Relaxed structures from a DFT study of CH3C(O)CHCCH2 adsorbed on Si-terminated PtSi(011) (axes b < a < c)

They can include metastable forms and reference structures, such as a clean host or a free molecule. Learned potentials proposed many of the starting structures, and made any amorphous part.

A slab (C5H6OPt48Si48), relaxed in rev-vdW-DF2 with the first 48 atoms held:
108
Lattice="13.2958 0 0 -5.9615 11.8844 0 0 0 25" pbc="T T F"
Si 6.135 1.099 6
Si 12.101 1.52 6
Si 1.321 4.07 6
Si 7.286 4.491 6
Si -3.494 7.041 6
Si 2.472 7.462 6
Si 4.988 10.012 6
Si -2.342 10.433 6
Pt 3.877 0.831 6.859
Pt 8.06 2.352 6.859
Pt -0.938 3.802 6.859
Pt 3.245 5.323 6.859
Pt 7.544 6.773 6.859
Pt -1.569 8.294 6.859
Pt 2.729 9.744 6.859
Pt 6.912 11.265 6.859
Pt 10.164 0.376 7.21
Pt 1.167 1.826 7.21
Pt 5.35 3.347 7.21
Pt 9.648 4.797 7.21
Pt 0.535 6.318 7.21
Pt 4.834 7.768 7.21
Pt -4.279 9.289 7.21
Pt 0.019 10.739 7.21
Si 7.906 0.108 8.069
Si 10.422 2.658 8.069
Si 3.091 3.079 8.069
Si 5.607 5.629 8.069
Si -1.723 6.051 8.069
Si 0.793 8.601 8.069
Si 6.758 9.022 8.069
Si -4.021 11.572 8.069
Si 4.608 0.151 9.099
Si 7.124 2.701 9.099
Si -0.206 3.122 9.099
Si 2.31 5.672 9.099
Si 8.275 6.093 9.099
Si -2.505 8.643 9.099
Si 3.461 9.065 9.099
Si 5.977 11.615 9.099
Pt 0.567 0.984 9.958
Pt 4.866 2.433 9.958
Pt 9.049 3.955 9.958
Pt 0.051 5.405 9.958
Pt 4.234 6.926 9.958
Pt 8.533 8.376 9.958
Pt -0.58 9.897 9.958
Pt 3.719 11.347 9.958
Pt 6.964 0.462 10.224
Pt 11.17 1.964 10.261
Pt 2.131 3.436 10.261
Pt 6.363 4.942 10.268
Pt -2.685 6.41 10.261
Pt 1.559 7.931 10.254
Pt 5.804 9.382 10.264
Pt -3.266 10.877 10.258
Si 2.84 1.29 11.11
Si 8.931 1.64 11.117
Si -1.978 4.263 11.115
Si 4.128 4.612 11.117
Si 6.514 7.245 11.126
Si -0.723 7.639 11.067
Si 7.8 10.548 11.119
Si 1.686 10.212 11.184
Si -0.455 1.188 12.287
Si 5.51 1.702 12.28
Si 8.074 4.226 12.292
Si 0.719 4.529 12.273
Si 3.219 7.167 12.267
Si 9.217 7.575 12.297
Si 4.314 10.507 12.321
Si -1.524 10.125 12.376
Pt 0.884 6.831 12.841
Pt 0.389 11.462 12.932
Pt 10.499 0.935 13.034
Pt 5.173 8.354 13.046
Pt -3.896 9.886 13.029
Pt 1.529 2.389 13.054
Pt 5.738 3.973 13.065
Pt 10.054 5.399 13.106
Pt 3.56 0.429 13.191
Pt 7.854 1.973 13.21
Pt -1.26 3.355 13.201
Pt 3.027 4.846 13.198
Pt 7.253 6.382 13.209
Pt -1.759 7.86 13.19
Pt 6.662 10.784 13.188
Pt 2.297 9.314 13.326
Si -0.966 5.684 14.078
Si 2.558 11.626 14.071
Si 1.283 0.131 14.166
Si 3.817 2.704 14.166
Si 9.783 3.155 14.178
Si 4.948 6.116 14.157
Si 7.487 8.66 14.161
Si 0.272 8.54 14.567
O -0.232 9.937 15.556
C -0.374 5.932 15.893
H 0.621 5.464 15.975
C -0.328 7.414 15.967
H -1.057 5.473 16.626
C -0.819 9.586 16.684
C -0.911 8.209 16.946
H -2.148 11.214 16.957
C -1.353 10.69 17.516
H -0.567 11.435 17.715
H -1.414 7.835 17.841
H -1.762 10.319 18.463

A slab (C5H6OPt48Si48), relaxed in rev-vdW-DF2 with the first 48 atoms held:
108
Lattice="13.2958 0 0 -5.9615 11.8844 0 0 0 25" pbc="T T F"
Si 6.135 1.099 6
Si 12.101 1.52 6
Si 1.321 4.07 6
Si 7.286 4.491 6
Si -3.494 7.041 6
Si 2.472 7.462 6
Si 4.988 10.012 6
Si -2.342 10.433 6
Pt 3.877 0.831 6.859
Pt 8.06 2.352 6.859
Pt -0.938 3.802 6.859
Pt 3.245 5.323 6.859
Pt 7.544 6.773 6.859
Pt -1.569 8.294 6.859
Pt 2.729 9.744 6.859
Pt 6.912 11.265 6.859
Pt 10.164 0.376 7.21
Pt 1.167 1.826 7.21
Pt 5.35 3.347 7.21
Pt 9.648 4.797 7.21
Pt 0.535 6.318 7.21
Pt 4.834 7.768 7.21
Pt -4.279 9.289 7.21
Pt 0.019 10.739 7.21
Si 7.906 0.108 8.069
Si 10.422 2.658 8.069
Si 3.091 3.079 8.069
Si 5.607 5.629 8.069
Si -1.723 6.051 8.069
Si 0.793 8.601 8.069
Si 6.758 9.022 8.069
Si -4.021 11.572 8.069
Si 4.608 0.151 9.099
Si 7.124 2.701 9.099
Si -0.206 3.122 9.099
Si 2.31 5.672 9.099
Si 8.275 6.093 9.099
Si -2.505 8.643 9.099
Si 3.461 9.065 9.099
Si 5.977 11.615 9.099
Pt 0.567 0.984 9.958
Pt 4.866 2.433 9.958
Pt 9.049 3.955 9.958
Pt 0.051 5.405 9.958
Pt 4.234 6.926 9.958
Pt 8.533 8.376 9.958
Pt -0.58 9.897 9.958
Pt 3.719 11.347 9.958
Pt 6.957 0.47 10.26
Pt 11.174 1.966 10.262
Pt 2.124 3.457 10.254
Pt 6.361 4.936 10.276
Pt -2.677 6.416 10.266
Pt 1.544 7.909 10.266
Pt 5.803 9.384 10.265
Pt -3.27 10.869 10.263
Si 2.861 1.303 11.04
Si 8.943 1.639 11.125
Si -1.975 4.271 11.123
Si 4.126 4.62 11.115
Si 6.512 7.244 11.127
Si -0.686 7.577 11.125
Si 1.698 10.211 11.117
Si 7.791 10.544 11.112
Si -0.46 1.228 12.291
Si 5.546 1.643 12.284
Si 8.037 4.193 12.294
Si 0.72 4.613 12.281
Si 3.237 7.171 12.287
Si 9.186 7.583 12.298
Si -1.586 10.109 12.279
Si 4.383 10.563 12.289
Pt 1.551 2.402 12.991
Pt 10.024 5.398 13.043
Pt 0.908 6.916 13.042
Pt 5.21 8.384 13.047
Pt 0.393 11.335 13.036
Pt 3.588 0.412 13.098
Pt 10.531 0.982 13.063
Pt 5.7 3.925 13.09
Pt -3.929 9.888 13.099
Pt 7.837 1.901 13.211
Pt -1.235 3.402 13.206
Pt 3.025 4.882 13.203
Pt 7.225 6.35 13.207
Pt -1.8 7.842 13.208
Pt 2.427 9.335 13.197
Pt 6.705 10.827 13.21
Si 1.357 0.192 14.092
Si 3.759 2.706 14.107
Si 9.776 3.151 14.175
Si -0.996 5.692 14.169
Si 4.947 6.118 14.165
Si 7.472 8.643 14.154
Si 0.147 9.079 14.166
Si 2.653 11.62 14.168
O 1.308 0.387 15.741
C 3.721 2.252 15.937
H 5.811 1.879 16.119
H -0.794 1.953 16.297
C 1.302 1.582 16.441
C 4.834 1.914 16.61
C 2.383 2.381 16.558
C -0.02 1.85 17.078
H 2.234 3.279 17.166
H -0.315 1.002 17.715
H 4.8 1.652 17.671
H 0 2.768 17.678

A slab (C5H6OPt48Si48), relaxed in rev-vdW-DF2 with the first 48 atoms held:
108
Lattice="13.2958 0 0 -5.9615 11.8844 0 0 0 25" pbc="T T F"
Si 6.135 1.099 6
Si 12.101 1.52 6
Si 1.321 4.07 6
Si 7.286 4.491 6
Si -3.494 7.041 6
Si 2.472 7.462 6
Si 4.988 10.012 6
Si -2.342 10.433 6
Pt 3.877 0.831 6.859
Pt 8.06 2.352 6.859
Pt -0.938 3.802 6.859
Pt 3.245 5.323 6.859
Pt 7.544 6.773 6.859
Pt -1.569 8.294 6.859
Pt 2.729 9.744 6.859
Pt 6.912 11.265 6.859
Pt 10.164 0.376 7.21
Pt 1.167 1.826 7.21
Pt 5.35 3.347 7.21
Pt 9.648 4.797 7.21
Pt 0.535 6.318 7.21
Pt 4.834 7.768 7.21
Pt -4.279 9.289 7.21
Pt 0.019 10.739 7.21
Si 7.906 0.108 8.069
Si 10.422 2.658 8.069
Si 3.091 3.079 8.069
Si 5.607 5.629 8.069
Si -1.723 6.051 8.069
Si 0.793 8.601 8.069
Si 6.758 9.022 8.069
Si -4.021 11.572 8.069
Si 4.608 0.151 9.099
Si 7.124 2.701 9.099
Si -0.206 3.122 9.099
Si 2.31 5.672 9.099
Si 8.275 6.093 9.099
Si -2.505 8.643 9.099
Si 3.461 9.065 9.099
Si 5.977 11.615 9.099
Pt 0.567 0.984 9.958
Pt 4.866 2.433 9.958
Pt 9.049 3.955 9.958
Pt 0.051 5.405 9.958
Pt 4.234 6.926 9.958
Pt 8.533 8.376 9.958
Pt -0.58 9.897 9.958
Pt 3.719 11.347 9.958
Pt 6.938 0.486 10.254
Pt 11.175 1.966 10.276
Pt 2.138 3.445 10.266
Pt 6.359 4.938 10.266
Pt -2.678 6.413 10.265
Pt 1.544 7.898 10.262
Pt 5.809 9.383 10.26
Pt -3.269 10.879 10.262
Si 1.714 10.216 11.04
Si 2.84 1.3 11.123
Si 8.94 1.65 11.115
Si -1.969 4.273 11.127
Si 4.128 4.606 11.125
Si 6.513 7.24 11.117
Si -0.69 7.573 11.112
Si 7.796 10.552 11.125
Si -0.444 1.222 12.294
Si 5.535 1.642 12.281
Si 8.052 4.2 12.287
Si 0.705 4.613 12.298
Si 3.229 7.138 12.279
Si 9.198 7.592 12.29
Si -1.606 10.142 12.291
Si 4.4 10.556 12.283
Pt 1.543 2.427 13.044
Pt 5.723 3.946 13.043
Pt 10.026 5.414 13.047
Pt 5.208 8.364 13.036
Pt 0.405 11.317 12.992
Pt 10.515 0.955 13.089
Pt 0.886 6.917 13.099
Pt 2.441 9.326 13.098
Pt -3.911 9.896 13.063
Pt 3.58 0.432 13.206
Pt 7.84 1.911 13.204
Pt -1.255 3.38 13.207
Pt 3.014 4.871 13.208
Pt 7.242 6.364 13.197
Pt -1.776 7.857 13.211
Pt 6.69 10.815 13.211
Si 0.21 9.107 14.093
Si 2.614 11.62 14.106
Si 1.295 0.18 14.175
Si 3.82 2.721 14.169
Si 9.762 3.147 14.165
Si -1.009 5.673 14.154
Si 4.961 6.108 14.166
Si 7.468 8.649 14.168
O 0.159 9.303 15.741
C 2.582 11.156 15.933
H 4.669 10.763 16.105
H -1.932 10.885 16.305
C 0.161 10.498 16.444
C 3.694 10.802 16.599
C 1.247 11.29 16.559
C -1.158 10.773 17.084
H 7.066 0.305 17.168
H -1.459 9.924 17.718
H 3.662 10.531 17.659
H -1.131 11.688 17.688

A slab (C5H6OPt48Si48), relaxed in rev-vdW-DF2 with the first 48 atoms held:
108
Lattice="13.2958 0 0 -5.9615 11.8844 0 0 0 25" pbc="T T F"
Si 6.135 1.099 6
Si 12.101 1.52 6
Si 1.321 4.07 6
Si 7.286 4.491 6
Si -3.494 7.041 6
Si 2.472 7.462 6
Si 4.988 10.012 6
Si -2.342 10.433 6
Pt 3.877 0.831 6.859
Pt 8.06 2.352 6.859
Pt -0.938 3.802 6.859
Pt 3.245 5.323 6.859
Pt 7.544 6.773 6.859
Pt -1.569 8.294 6.859
Pt 2.729 9.744 6.859
Pt 6.912 11.265 6.859
Pt 10.164 0.376 7.21
Pt 1.167 1.826 7.21
Pt 5.35 3.347 7.21
Pt 9.648 4.797 7.21
Pt 0.535 6.318 7.21
Pt 4.834 7.768 7.21
Pt -4.279 9.289 7.21
Pt 0.019 10.739 7.21
Si 7.906 0.108 8.069
Si 10.422 2.658 8.069
Si 3.091 3.079 8.069
Si 5.607 5.629 8.069
Si -1.723 6.051 8.069
Si 0.793 8.601 8.069
Si 6.758 9.022 8.069
Si -4.021 11.572 8.069
Si 4.608 0.151 9.099
Si 7.124 2.701 9.099
Si -0.206 3.122 9.099
Si 2.31 5.672 9.099
Si 8.275 6.093 9.099
Si -2.505 8.643 9.099
Si 3.461 9.065 9.099
Si 5.977 11.615 9.099
Pt 0.567 0.984 9.958
Pt 4.866 2.433 9.958
Pt 9.049 3.955 9.958
Pt 0.051 5.405 9.958
Pt 4.234 6.926 9.958
Pt 8.533 8.376 9.958
Pt -0.58 9.897 9.958
Pt 3.719 11.347 9.958
Pt 6.95 0.47 10.265
Pt 11.17 1.972 10.26
Pt 2.135 3.439 10.272
Pt 6.362 4.94 10.267
Pt -2.68 6.411 10.261
Pt 1.546 7.912 10.267
Pt 5.796 9.38 10.262
Pt -3.248 10.878 10.255
Si 7.794 10.57 11.035
Si 2.85 1.301 11.126
Si 8.939 1.64 11.118
Si -1.971 4.27 11.124
Si 4.128 4.613 11.121
Si 6.506 7.236 11.117
Si -0.687 7.578 11.121
Si 1.692 10.213 11.125
Si -0.442 1.229 12.291
Si 5.527 1.651 12.289
Si 8.052 4.199 12.29
Si 0.721 4.599 12.295
Si 3.231 7.153 12.297
Si 9.214 7.571 12.293
Si -1.591 10.144 12.282
Si 4.349 10.544 12.278
Pt 10.527 0.977 13.036
Pt 5.736 3.965 13.043
Pt 0.904 6.919 13.042
Pt -3.935 9.897 12.997
Pt 0.38 11.343 13.045
Pt 1.531 2.388 13.084
Pt 10.025 5.396 13.061
Pt 5.204 8.348 13.081
Pt 6.659 10.811 13.083
Pt 3.571 0.437 13.224
Pt 7.826 1.897 13.196
Pt -1.241 3.397 13.207
Pt 3.012 4.849 13.201
Pt 7.248 6.399 13.223
Pt -1.792 7.849 13.204
Pt 2.422 9.334 13.209
Si 1.285 0.084 14.144
Si 7.476 8.727 14.075
Si 3.836 2.715 14.153
Si 9.773 3.12 14.167
Si -0.993 5.689 14.166
Si 4.948 6.099 14.163
Si 0.144 9.088 14.165
Si 2.658 11.63 14.17
O 7.716 8.894 15.716
C 0.779 0.145 15.965
H 1.783 2.026 16.198
C 6.98 9.753 16.513
C 1.147 1.257 16.641
H 5.199 8.583 16.61
C 7.186 11.087 16.608
C 5.94 9.025 17.3
H 6.554 11.561 17.368
H 0.816 1.431 17.671
H 6.397 8.191 17.856
H 5.418 9.688 18

A slab (C5H6OPt48Si48), relaxed in rev-vdW-DF2 with the first 48 atoms held:
108
Lattice="13.2958 0 0 -5.9615 11.8844 0 0 0 25" pbc="T T F"
Si 6.135 1.099 6
Si 12.101 1.52 6
Si 1.321 4.07 6
Si 7.286 4.491 6
Si -3.494 7.041 6
Si 2.472 7.462 6
Si 4.988 10.012 6
Si -2.342 10.433 6
Pt 3.877 0.831 6.859
Pt 8.06 2.352 6.859
Pt -0.938 3.802 6.859
Pt 3.245 5.323 6.859
Pt 7.544 6.773 6.859
Pt -1.569 8.294 6.859
Pt 2.729 9.744 6.859
Pt 6.912 11.265 6.859
Pt 10.164 0.376 7.21
Pt 1.167 1.826 7.21
Pt 5.35 3.347 7.21
Pt 9.648 4.797 7.21
Pt 0.535 6.318 7.21
Pt 4.834 7.768 7.21
Pt -4.279 9.289 7.21
Pt 0.019 10.739 7.21
Si 7.906 0.108 8.069
Si 10.422 2.658 8.069
Si 3.091 3.079 8.069
Si 5.607 5.629 8.069
Si -1.723 6.051 8.069
Si 0.793 8.601 8.069
Si 6.758 9.022 8.069
Si -4.021 11.572 8.069
Si 4.608 0.151 9.099
Si 7.124 2.701 9.099
Si -0.206 3.122 9.099
Si 2.31 5.672 9.099
Si 8.275 6.093 9.099
Si -2.505 8.643 9.099
Si 3.461 9.065 9.099
Si 5.977 11.615 9.099
Pt 0.567 0.984 9.958
Pt 4.866 2.433 9.958
Pt 9.049 3.955 9.958
Pt 0.051 5.405 9.958
Pt 4.234 6.926 9.958
Pt 8.533 8.376 9.958
Pt -0.58 9.897 9.958
Pt 3.719 11.347 9.958
Pt 6.938 0.489 10.255
Pt 11.172 1.965 10.272
Pt 2.139 3.444 10.268
Pt 6.359 4.938 10.265
Pt -2.678 6.416 10.267
Pt 1.545 7.901 10.262
Pt 5.809 9.383 10.26
Pt -3.27 10.877 10.261
Si 1.713 10.22 11.034
Si 2.841 1.298 11.121
Si 8.94 1.645 11.126
Si -1.968 4.273 11.121
Si 4.13 4.606 11.125
Si 6.513 7.24 11.118
Si -0.691 7.575 11.117
Si 7.794 10.552 11.124
Si -0.452 1.221 12.294
Si 5.54 1.64 12.282
Si 8.053 4.194 12.289
Si 0.705 4.609 12.296
Si 3.235 7.129 12.278
Si 9.198 7.594 12.29
Si -1.605 10.145 12.293
Si 4.391 10.556 12.291
Pt 1.539 2.424 13.042
Pt 5.728 3.94 13.045
Pt 10.028 5.419 13.044
Pt 5.209 8.362 13.036
Pt 0.409 11.318 12.998
Pt 10.504 0.954 13.084
Pt 0.889 6.909 13.079
Pt 2.437 9.314 13.082
Pt -3.912 9.895 13.061
Pt 3.579 0.432 13.204
Pt 7.845 1.902 13.224
Pt -1.256 3.381 13.201
Pt 3.017 4.864 13.209
Pt 7.242 6.36 13.196
Pt -1.771 7.863 13.224
Pt 6.687 10.813 13.207
Si 0.208 9.109 14.076
Si 2.594 11.586 14.143
Si 1.29 0.177 14.166
Si 3.819 2.718 14.165
Si 9.763 3.16 14.153
Si -1.007 5.672 14.163
Si 4.964 6.105 14.17
Si 7.462 8.649 14.167
O 0.258 9.392 15.718
C 2.879 11.156 15.962
H 10.059 1.02 16.203
C 1.362 9.113 16.503
C 9.663 0.102 16.642
H 1.118 6.996 16.585
C 2.462 9.896 16.597
C 1.186 7.851 17.282
H 3.176 9.54 17.348
H 4.008 11.765 17.67
H 0.242 7.88 17.847
H 2.02 7.676 17.972
